Relaxed structures from a DFT study of In on Ga's site at the threading edge (a-type) dislocation in GaN (P63mc)

They can include metastable forms and reference structures, such as a clean host or a free molecule. Learned potentials proposed many of the starting structures, and made any amorphous part.

The defect in the dipole's cell (Ga339InN340), relaxed in r2SCAN:
680
Lattice="27.1054 0 -0.0001 1.511 27.6512 -0.0001 0 0 10.3674" pbc="T T T"
Ga 12.813 1.778 0
Ga 26.25 1.756 -0.001
Ga 2.555 1.935 -0.001
Ga 9.423 1.949 0
Ga 4.122 4.735 0
Ga 7.864 4.754 0.002
Ga 17.973 9.806 0.003
Ga 21.075 9.77 0.002
Ga 24.168 9.846 0.001
Ga 14.91 9.944 0.002
Ga 27.197 10.043 0
Ga 11.894 10.13 0.002
Ga 19.519 12.538 0.003
Ga 22.584 12.555 0.002
Ga 16.496 12.692 0.003
Ga 25.593 12.759 -0.001
Ga 13.498 12.893 0.003
Ga 10.526 13.124 0.002
Ga 7.514 13.287 0
Ga 21.047 15.236 0.001
Ga 18.055 15.418 0.003
Ga 15.072 15.652 0.006
Ga 12.078 15.862 0.005
Ga 2.896 15.974 0.001
Ga 9.045 16.015 0.004
Ga 5.968 16.057 0.002
Ga 19.677 18.067 0.001
Ga 16.711 18.391 0.014
Ga 25.337 18.475 -0.001
Ga 13.692 18.602 0.007
Ga 1.274 18.685 0.002
Ga 10.619 18.748 0.005
Ga 4.377 18.797 0.002
Ga 7.504 18.817 0.003
Ga 15.532 21.283 0.004
Ga 9.109 21.544 0.002
Ga 12.319 21.451 0.003
Ga 5.888 21.559 0
Ga 21.048 23.752 0.004
Ga 17.519 23.95 0.004
Ga 24.547 23.918 0.002
Ga 14.14 24.083 0.002
Ga 4.195 24.245 -0.001
Ga 10.805 24.23 0.001
Ga 7.503 24.287 0
Ga 22.732 26.516 0
Ga 15.929 26.682 0.003
Ga 26.143 26.669 0.001
Ga 2.442 26.844 0
Ga 12.549 26.842 0.001
Ga 5.833 26.994 -0.001
Ga 9.173 26.994 0
N 17.977 9.815 1.947
N 21.078 9.777 1.945
N 24.172 9.856 1.944
N 14.905 9.955 1.949
N 11.876 10.146 1.947
N 27.212 10.053 1.942
N 3.036 10.377 1.924
N 8.942 10.42 1.926
N 5.988 10.651 1.901
N 19.526 12.557 1.938
N 22.575 12.577 1.936
N 16.503 12.704 1.944
N 25.583 12.773 1.938
N 13.507 12.914 1.948
N 1.436 13.068 1.936
N 10.532 13.137 1.94
N 4.438 13.295 1.93
N 7.526 13.316 1.931
N 21.038 15.286 1.921
N 18.047 15.426 1.935
N 24.024 15.468 1.929
N 15.081 15.68 1.95
N 26.974 15.783 1.938
N 12.086 15.88 1.947
N 2.886 15.992 1.939
N 9.057 16.033 1.943
N 5.969 16.071 1.941
N 19.571 18.108 1.916
N 22.488 18.122 1.904
N 25.365 18.497 1.935
N 13.68 18.621 1.95
N 1.286 18.697 1.942
N 4.382 18.803 1.945
N 7.508 18.823 1.948
N 10.62 18.759 1.949
N 23.462 21.174 1.923
N 26.579 21.343 1.946
N 19.522 1.536 1.963
N 16.19 1.592 1.965
N 22.861 1.58 1.964
N 26.252 1.728 1.964
N 12.813 1.751 1.965
N 2.56 1.911 1.967
N 9.419 1.927 1.968
N 5.993 2.088 1.974
N 17.881 4.281 1.96
N 21.166 4.266 1.959
N 24.475 4.337 1.96
N 14.584 4.374 1.962
N 0.732 4.495 1.963
N 11.239 4.538 1.965
N 4.168 4.708 1.972
N 7.816 4.728 1.973
N 19.524 7.009 1.954
N 22.735 7.03 1.953
N 16.322 7.075 1.955
N 25.957 7.144 1.954
N 13.119 7.214 1.957
N 2.094 7.36 1.952
N 9.89 7.415 1.954
N 5.212 7.797 1.952
N 6.78 7.808 1.952
N 16.687 18.437 1.954
N 15.478 21.3 1.958
N 2.677 21.485 1.951
N 9.108 21.54 1.955
N 12.305 21.451 1.956
N 5.896 21.553 1.953
N 21.03 23.649 1.984
N 17.511 23.896 1.971
N 24.558 23.902 1.966
N 14.133 24.066 1.963
N 27.955 24.083 1.959
N 4.197 24.225 1.96
N 10.805 24.214 1.962
N 7.505 24.271 1.961
N 19.35 26.468 1.969
N 22.72 26.47 1.971
N 15.934 26.645 1.967
N 26.142 26.639 1.965
N 2.443 26.815 1.963
N 12.551 26.818 1.965
N 5.83 26.969 1.966
N 9.177 26.97 1.967
N 18.566 21.162 2.098
Ga 19.907 19.923 2.549
Ga 22.136 19.949 2.479
Ga 17.85 0.68 2.591
Ga 21.196 0.68 2.591
Ga 14.468 0.835 2.594
Ga 24.587 0.826 2.592
Ga 0.889 1.001 2.593
Ga 11.081 1.007 2.594
Ga 4.307 1.172 2.591
Ga 7.678 1.174 2.591
Ga 16.216 3.442 2.592
Ga 19.521 3.384 2.592
Ga 22.833 3.426 2.591
Ga 12.878 3.592 2.593
Ga 26.187 3.566 2.592
Ga 2.484 3.752 2.596
Ga 9.496 3.771 2.597
Ga 5.994 3.967 2.597
Ga 17.908 6.124 2.593
Ga 21.136 6.108 2.592
Ga 14.684 6.218 2.593
Ga 24.376 6.177 2.591
Ga 0.531 6.332 2.591
Ga 11.447 6.38 2.592
Ga 3.819 6.532 2.592
Ga 8.173 6.554 2.594
Ga 19.519 8.848 2.595
Ga 16.401 8.916 2.597
Ga 22.651 8.867 2.595
Ga 25.759 8.979 2.595
Ga 13.322 9.058 2.597
Ga 1.702 9.186 2.596
Ga 10.29 9.247 2.598
Ga 4.611 9.554 2.59
Ga 7.378 9.571 2.59
Ga 17.979 11.646 2.596
Ga 21.058 11.605 2.594
Ga 24.134 11.687 2.593
Ga 14.944 11.798 2.597
Ga 27.154 11.895 2.591
Ga 11.944 11.997 2.595
Ga 3.008 12.198 2.591
Ga 8.972 12.241 2.593
Ga 5.988 12.407 2.592
Ga 19.511 14.373 2.593
Ga 22.577 14.393 2.59
Ga 16.498 14.536 2.596
Ga 25.585 14.604 2.589
Ga 13.521 14.762 2.596
Ga 1.439 14.898 2.59
Ga 10.527 14.969 2.595
Ga 4.446 15.099 2.594
Ga 7.506 15.12 2.595
Ga 21.038 17.083 2.572
Ga 18.055 17.244 2.59
Ga 24.017 17.286 2.582
Ga 15.123 17.526 2.599
Ga 26.939 17.619 2.589
Ga 12.111 17.718 2.596
Ga 2.861 17.814 2.592
Ga 5.951 17.891 2.593
Ga 9.049 17.856 2.595
Ga 16.951 20.254 2.633
Ga 25.081 20.312 2.581
Ga 13.845 20.453 2.592
Ga 28.221 20.519 2.585
Ga 4.305 20.63 2.589
Ga 10.684 20.589 2.592
Ga 7.5 20.652 2.591
Ga 19.152 22.937 2.641
Ga 22.906 22.933 2.587
Ga 15.759 23.121 2.586
Ga 26.317 23.158 2.583
Ga 2.561 23.313 2.587
Ga 12.429 23.282 2.59
Ga 5.862 23.386 2.589
Ga 9.141 23.374 2.591
Ga 21.035 25.556 2.589
Ga 17.595 25.732 2.592
Ga 24.474 25.734 2.59
Ga 14.202 25.9 2.593
Ga 27.886 25.913 2.59
Ga 4.167 26.064 2.59
Ga 7.504 26.113 2.591
Ga 10.834 26.055 2.592
N 17.912 6.128 4.546
N 21.129 6.115 4.545
N 14.709 6.218 4.545
N 24.35 6.183 4.544
N 0.449 6.323 4.54
N 11.532 6.366 4.542
N 3.562 6.49 4.521
N 8.437 6.511 4.523
N 19.516 8.842 4.539
N 16.402 8.906 4.54
N 22.645 8.862 4.538
N 13.34 9.042 4.539
N 25.744 8.968 4.535
N 1.664 9.166 4.531
N 10.332 9.223 4.534
N 4.54 9.539 4.502
N 7.453 9.556 4.503
N 17.968 11.63 4.535
N 21.057 11.592 4.533
N 24.142 11.671 4.531
N 14.937 11.781 4.538
N 27.16 11.879 4.532
N 11.941 11.977 4.538
N 3.005 12.192 4.523
N 8.978 12.235 4.525
N 5.989 12.371 4.512
N 19.499 14.346 4.524
N 22.591 14.365 4.52
N 16.492 14.525 4.535
N 25.594 14.593 4.527
N 13.514 14.743 4.54
N 1.446 14.888 4.529
N 10.521 14.958 4.536
N 4.453 15.082 4.528
N 7.499 15.104 4.53
N 21.041 17.007 4.488
N 18.083 17.241 4.519
N 23.997 17.283 4.51
N 15.141 17.512 4.543
N 26.924 17.609 4.532
N 12.116 17.707 4.543
N 2.857 17.806 4.535
N 9.047 17.848 4.539
N 5.948 17.885 4.537
N 21.822 19.864 4.547
N 24.938 20.303 4.538
N 28.178 20.521 4.544
N 4.292 20.634 4.545
N 10.697 20.59 4.549
N 7.499 20.655 4.546
N 17.846 0.703 4.559
N 21.198 0.705 4.558
N 14.468 0.857 4.557
N 24.586 0.855 4.555
N 0.887 1.03 4.557
N 11.083 1.03 4.558
N 4.312 1.205 4.562
N 7.674 1.205 4.562
N 19.52 3.4 4.552
N 22.83 3.446 4.552
N 16.216 3.458 4.553
N 12.886 3.606 4.554
N 26.179 3.586 4.552
N 2.471 3.766 4.56
N 9.511 3.781 4.561
N 5.995 4.027 4.573
N 20.251 19.854 4.568
N 17.115 20.242 4.588
N 13.895 20.449 4.552
N 19.209 22.955 4.605
N 22.862 22.96 4.559
N 15.779 23.131 4.557
N 26.298 23.172 4.553
N 2.554 23.331 4.551
N 12.436 23.295 4.555
N 5.86 23.401 4.551
N 9.142 23.387 4.552
N 21.035 25.589 4.565
N 17.601 25.75 4.559
N 24.469 25.759 4.557
N 14.204 25.922 4.558
N 27.883 25.941 4.555
N 4.169 26.092 4.556
N 7.504 26.135 4.556
N 10.831 26.079 4.558
Ga 4.885 7.715 5.086
Ga 7.111 7.731 5.088
Ga 16.187 1.617 5.183
Ga 19.521 1.558 5.182
Ga 22.863 1.607 5.182
Ga 12.816 1.773 5.184
Ga 26.249 1.755 5.183
Ga 2.555 1.935 5.183
Ga 9.424 1.948 5.184
Ga 5.994 2.122 5.181
Ga 17.881 4.295 5.182
Ga 21.163 4.282 5.181
Ga 14.59 4.388 5.18
Ga 24.468 4.355 5.18
Ga 0.712 4.509 5.178
Ga 11.26 4.548 5.178
Ga 4.122 4.735 5.184
Ga 7.865 4.754 5.185
Ga 19.522 7.014 5.182
Ga 22.721 7.035 5.181
Ga 16.333 7.076 5.182
Ga 25.912 7.146 5.179
Ga 13.165 7.211 5.18
Ga 1.947 7.352 5.179
Ga 10.041 7.402 5.181
Ga 17.973 9.806 5.186
Ga 21.075 9.771 5.185
Ga 24.167 9.849 5.185
Ga 14.91 9.944 5.186
Ga 27.196 10.044 5.184
Ga 11.894 10.131 5.186
Ga 3.013 10.376 5.179
Ga 8.968 10.417 5.18
Ga 5.99 10.575 5.168
Ga 19.519 12.541 5.187
Ga 22.581 12.562 5.185
Ga 16.496 12.692 5.187
Ga 25.591 12.763 5.182
Ga 13.5 12.895 5.186
Ga 1.445 13.057 5.182
Ga 10.526 13.125 5.185
Ga 4.452 13.267 5.182
Ga 7.514 13.287 5.184
Ga 21.04 15.252 5.182
Ga 18.053 15.419 5.188
Ga 24.022 15.462 5.181
Ga 15.077 15.66 5.189
Ga 26.981 15.767 5.182
Ga 12.079 15.863 5.189
Ga 2.895 15.974 5.185
Ga 9.046 16.016 5.188
Ga 5.968 16.057 5.185
Ga 19.65 18.081 5.185
Ga 22.42 18.103 5.174
Ga 16.728 18.403 5.199
Ga 25.328 18.477 5.184
Ga 13.698 18.605 5.193
Ga 1.27 18.684 5.185
Ga 10.621 18.748 5.189
Ga 4.376 18.797 5.186
Ga 7.505 18.817 5.187
Ga 18.842 21.115 5.203
Ga 23.216 21.135 5.176
Ga 15.56 21.291 5.193
Ga 26.5 21.334 5.179
Ga 12.332 21.449 5.186
Ga 2.653 21.49 5.182
Ga 9.113 21.543 5.185
Ga 5.889 21.559 5.184
Ga 21.044 23.712 5.192
Ga 17.514 23.909 5.194
Ga 24.546 23.917 5.186
Ga 14.141 24.08 5.186
Ga 27.947 24.102 5.182
Ga 4.195 24.244 5.183
Ga 10.806 24.229 5.185
Ga 7.504 24.286 5.184
Ga 19.346 26.499 5.184
Ga 22.724 26.503 5.181
Ga 15.936 26.669 5.185
Ga 26.141 26.668 5.184
Ga 2.442 26.843 5.184
Ga 12.551 26.841 5.185
Ga 5.833 26.994 5.183
Ga 9.174 26.993 5.183
N 19.522 1.536 7.147
N 16.19 1.592 7.149
N 22.862 1.58 7.147
N 26.252 1.729 7.147
N 12.813 1.752 7.148
N 17.881 4.281 7.143
N 21.166 4.266 7.143
N 24.475 4.337 7.143
N 14.584 4.374 7.145
N 0.732 4.496 7.146
N 11.239 4.538 7.148
N 19.524 7.009 7.138
N 22.735 7.03 7.137
N 16.322 7.075 7.139
N 25.957 7.144 7.137
N 13.119 7.214 7.14
N 2.094 7.36 7.136
N 9.89 7.415 7.138
N 5.212 7.797 7.135
N 6.78 7.808 7.136
N 17.977 9.815 7.131
N 21.078 9.777 7.129
N 24.172 9.855 7.128
N 14.905 9.955 7.133
N 11.876 10.146 7.131
N 27.213 10.052 7.126
N 3.036 10.377 7.107
N 8.942 10.42 7.109
N 5.988 10.651 7.085
N 19.526 12.557 7.122
N 22.575 12.576 7.119
N 16.503 12.704 7.128
N 25.584 12.771 7.121
N 13.507 12.914 7.131
N 1.437 13.067 7.12
N 10.532 13.137 7.124
N 4.438 13.295 7.113
N 7.526 13.316 7.115
N 21.04 15.285 7.102
N 18.048 15.427 7.121
N 24.027 15.463 7.111
N 15.081 15.679 7.132
N 26.976 15.782 7.122
N 12.086 15.88 7.131
N 2.887 15.991 7.123
N 9.057 16.033 7.126
N 5.97 16.071 7.124
N 19.578 18.099 7.094
N 22.495 18.109 7.084
N 16.69 18.424 7.129
N 25.369 18.497 7.119
N 13.683 18.621 7.135
N 1.288 18.697 7.125
N 4.383 18.803 7.129
N 7.509 18.823 7.131
N 10.62 18.759 7.133
N 23.484 21.182 7.103
N 15.476 21.306 7.137
N 26.587 21.345 7.128
N 2.68 21.486 7.134
N 9.109 21.54 7.138
N 12.307 21.451 7.138
N 5.897 21.553 7.137
N 14.132 24.066 7.148
N 27.957 24.084 7.143
N 4.198 24.225 7.143
N 10.805 24.214 7.146
N 7.505 24.271 7.145
N 15.933 26.646 7.149
N 26.143 26.641 7.148
N 2.443 26.816 7.147
N 12.55 26.818 7.149
N 5.83 26.969 7.15
N 2.56 1.911 7.15
N 9.419 1.927 7.152
N 5.993 2.088 7.158
N 4.168 4.708 7.155
N 7.816 4.728 7.157
N 18.591 21.157 7.153
N 21.048 23.656 7.16
N 17.499 23.899 7.151
N 24.561 23.905 7.15
N 19.35 26.466 7.155
N 22.721 26.472 7.151
N 9.177 26.97 7.151
Ga 19.946 19.926 7.649
Ga 22.175 19.938 7.656
Ga 17.85 0.681 7.775
Ga 21.197 0.681 7.774
Ga 14.467 0.835 7.776
Ga 24.588 0.827 7.776
Ga 0.889 1.002 7.777
Ga 11.081 1.007 7.778
Ga 4.307 1.172 7.775
Ga 7.678 1.174 7.775
Ga 16.216 3.442 7.775
Ga 19.521 3.385 7.775
Ga 22.833 3.427 7.775
Ga 12.878 3.593 7.776
Ga 26.188 3.567 7.776
Ga 2.484 3.752 7.78
Ga 9.496 3.771 7.781
Ga 5.994 3.968 7.781
Ga 17.908 6.124 7.776
Ga 21.136 6.108 7.776
Ga 14.684 6.218 7.776
Ga 24.376 6.177 7.775
Ga 0.531 6.332 7.774
Ga 11.447 6.38 7.776
Ga 3.819 6.532 7.776
Ga 8.174 6.554 7.778
Ga 19.519 8.848 7.779
Ga 16.401 8.916 7.78
Ga 22.651 8.867 7.778
Ga 25.759 8.979 7.779
Ga 13.322 9.058 7.781
Ga 1.702 9.186 7.78
Ga 10.29 9.247 7.781
Ga 4.611 9.554 7.773
Ga 7.378 9.571 7.774
Ga 17.979 11.646 7.78
Ga 21.058 11.605 7.777
Ga 24.134 11.686 7.776
Ga 14.944 11.798 7.78
Ga 27.155 11.893 7.775
Ga 11.944 11.996 7.778
Ga 3.009 12.198 7.775
Ga 8.972 12.241 7.777
Ga 5.988 12.407 7.776
Ga 19.513 14.373 7.776
Ga 22.578 14.391 7.772
Ga 16.499 14.536 7.779
Ga 25.587 14.601 7.772
Ga 13.521 14.762 7.779
Ga 1.44 14.898 7.774
Ga 10.528 14.969 7.778
Ga 4.447 15.099 7.777
Ga 7.506 15.12 7.778
Ga 21.044 17.08 7.76
Ga 18.061 17.245 7.779
Ga 24.024 17.28 7.765
Ga 15.125 17.524 7.783
Ga 26.942 17.618 7.773
Ga 12.111 17.718 7.779
Ga 2.863 17.814 7.776
Ga 5.952 17.891 7.777
Ga 9.05 17.857 7.778
Ga 16.957 20.249 7.761
Ga 25.093 20.313 7.767
Ga 1.121 20.52 7.769
Ga 13.846 20.454 7.776
Ga 4.307 20.63 7.773
Ga 10.685 20.589 7.775
Ga 7.501 20.652 7.775
Ga 22.912 22.933 7.774
Ga 19.167 22.958 7.751
Ga 15.757 23.123 7.776
Ga 26.319 23.159 7.767
Ga 2.562 23.313 7.771
Ga 12.429 23.282 7.774
Ga 5.863 23.386 7.773
Ga 9.141 23.374 7.774
Ga 21.041 25.561 7.774
Ga 17.592 25.734 7.775
Ga 24.476 25.736 7.774
Ga 14.202 25.901 7.775
Ga 27.886 25.914 7.774
Ga 4.167 26.064 7.774
Ga 7.504 26.113 7.774
Ga 10.834 26.055 7.775
N 17.847 0.712 9.741
N 21.204 0.716 9.741
N 14.464 0.867 9.74
N 24.588 0.856 9.739
N 0.888 1.031 9.741
N 11.082 1.032 9.742
N 4.312 1.205 9.745
N 7.673 1.206 9.746
N 19.52 3.403 9.736
N 22.832 3.449 9.735
N 16.216 3.461 9.736
N 12.885 3.61 9.737
N 26.179 3.586 9.736
N 2.471 3.766 9.744
N 9.51 3.782 9.745
N 17.911 6.129 9.73
N 21.129 6.116 9.729
N 14.708 6.219 9.729
N 24.351 6.183 9.727
N 0.45 6.323 9.724
N 11.532 6.367 9.726
N 3.563 6.49 9.705
N 8.437 6.511 9.706
N 19.516 8.842 9.723
N 16.402 8.906 9.723
N 22.645 8.861 9.721
N 13.34 9.042 9.723
N 25.745 8.967 9.719
N 1.665 9.165 9.715
N 10.331 9.223 9.718
N 4.54 9.538 9.685
N 7.453 9.556 9.687
N 17.967 11.628 9.718
N 21.057 11.59 9.716
N 24.145 11.667 9.714
N 14.937 11.781 9.722
N 27.163 11.877 9.715
N 11.939 11.975 9.722
N 3.006 12.192 9.706
N 8.978 12.235 9.709
N 5.989 12.371 9.696
N 19.5 14.342 9.707
N 22.598 14.356 9.703
N 16.493 14.524 9.718
N 25.601 14.587 9.71
N 13.51 14.738 9.723
N 1.448 14.887 9.713
N 10.52 14.957 9.719
N 4.454 15.082 9.711
N 7.499 15.103 9.713
N 21.061 16.985 9.676
N 18.091 17.246 9.71
N 24.018 17.268 9.693
N 15.13 17.496 9.728
N 26.931 17.608 9.715
N 12.111 17.705 9.726
N 2.859 17.805 9.719
N 9.045 17.847 9.723
N 5.948 17.885 9.721
N 20.348 19.779 9.678
N 21.887 19.823 9.688
N 17.004 20.195 9.705
N 24.95 20.303 9.723
N 13.869 20.45 9.736
N 28.182 20.521 9.728
N 4.293 20.635 9.728
N 10.689 20.59 9.732
N 7.497 20.655 9.73
N 22.862 22.96 9.746
N 15.784 23.132 9.748
N 19.237 23.124 9.701
N 26.299 23.172 9.736
N 2.555 23.332 9.735
N 12.435 23.296 9.739
N 5.86 23.402 9.735
N 9.141 23.388 9.736
N 21.053 25.622 9.749
N 17.59 25.783 9.742
N 24.472 25.761 9.741
N 14.203 25.925 9.741
N 27.884 25.941 9.738
N 4.169 26.092 9.74
N 7.503 26.135 9.739
N 10.83 26.08 9.741
N 5.995 4.027 9.757
Ga 4.885 7.715 10.27
Ga 7.111 7.731 10.271
Ga 16.186 1.62 10.366
Ga 19.524 1.562 10.365
Ga 22.866 1.612 10.366
Ga 5.994 2.122 10.364
Ga 17.881 4.296 10.365
Ga 21.164 4.284 10.365
Ga 14.59 4.389 10.364
Ga 24.469 4.357 10.364
Ga 0.713 4.509 10.361
Ga 11.259 4.549 10.362
Ga 19.522 7.014 10.366
Ga 22.721 7.035 10.365
Ga 16.333 7.077 10.366
Ga 25.913 7.145 10.363
Ga 13.165 7.212 10.364
Ga 1.948 7.352 10.363
Ga 10.04 7.403 10.364
Ga 3.014 10.375 10.362
Ga 8.968 10.417 10.364
Ga 5.99 10.575 10.351
Ga 1.446 13.057 10.365
Ga 4.452 13.267 10.366
Ga 24.029 15.452 10.365
Ga 26.984 15.766 10.365
Ga 22.445 18.081 10.358
In 18.857 21.136 10.36
Ga 23.223 21.127 10.356
Ga 26.505 21.335 10.363
Ga 2.654 21.49 10.366
Ga 27.948 24.103 10.366
Ga 19.349 26.51 10.364
